Relaxed crystal structures

AgS (P63/mmc), relaxed in r2SCAN+rVV10:
{"group": "P6_3/mmc", "cell": {"a": 4.147, "c": 17.474}, "sites": [["Ag", "2d", "2/3", "1/3", 0.25], ["Ag", "4f", "1/3", "2/3", 0.1037], ["S", "2c", "1/3", "2/3", 0.25], ["S", "4e", 0, 0, 0.059]]}

AgS (Cmcm), relaxed in r2SCAN+rVV10:
{"group": "Cmcm", "cell": {"a": 4.077, "b": 7.316, "c": 17.302}, "sites": [["Ag", "4c", 0, 0.0785, 0.25], ["Ag", "8f", 0, 0.1593, 0.6064], ["S", "4c", 0, 0.751, 0.25], ["S", "8f", 0, 0.4923, 0.5594]]}

AgTeS (P213), relaxed in r2SCAN+rVV10:
{"group": "P2_13", "cell": {"a": 6.57}, "sites": [["Ag", "4a", 0.9807, 0.9807, 0.9807], ["S", "4a", 0.4009, 0.4009, 0.4009], ["Te", "4a", 0.6099, 0.6099, 0.6099]]}

AgS2 (Pnnm), relaxed in r2SCAN+rVV10:
{"group": "Pnnm", "cell": {"a": 4.972, "b": 6.195, "c": 3.851}, "sites": [["Ag", "2a", 0, 0, 0], ["S", "4g", 0.1605, 0.4017, 0]]}

AgS2 (Pbcm), relaxed in r2SCAN+rVV10:
{"group": "Pbcm", "cell": {"a": 4.843, "b": 14.648, "c": 3.843}, "sites": [["Ag", "4d", 0.1528, 0.1073, 0.25], ["S", "4d", 0.1847, 0.918, 0.25], ["S", "4d", 0.4583, 0.3475, 0.25]]}

NaS2 (P2/c), relaxed in r2SCAN+rVV10:
{"group": "P2/c", "cell": {"a": 4.279, "b": 5.302, "c": 14.942, "beta": 119.33}, "sites": [["Na", "4g", 0.8336, 0.8138, 0.1063], ["S", "4g", 0.2847, 0.1587, 0.0945], ["S", "4g", 0.5005, 0.4777, 0.1804]]}

AgS2 (C2/m), relaxed in r2SCAN+rVV10:
{"group": "C2/m", "cell": {"a": 15.025, "b": 3.683, "c": 4.83, "beta": 107.77}, "sites": [["Ag", "4i", 0.1297, 0, 0.2431], ["S", "4i", 0.3301, 0, 0.3766], ["S", "4i", 0.4165, 0, 0.1297]]}
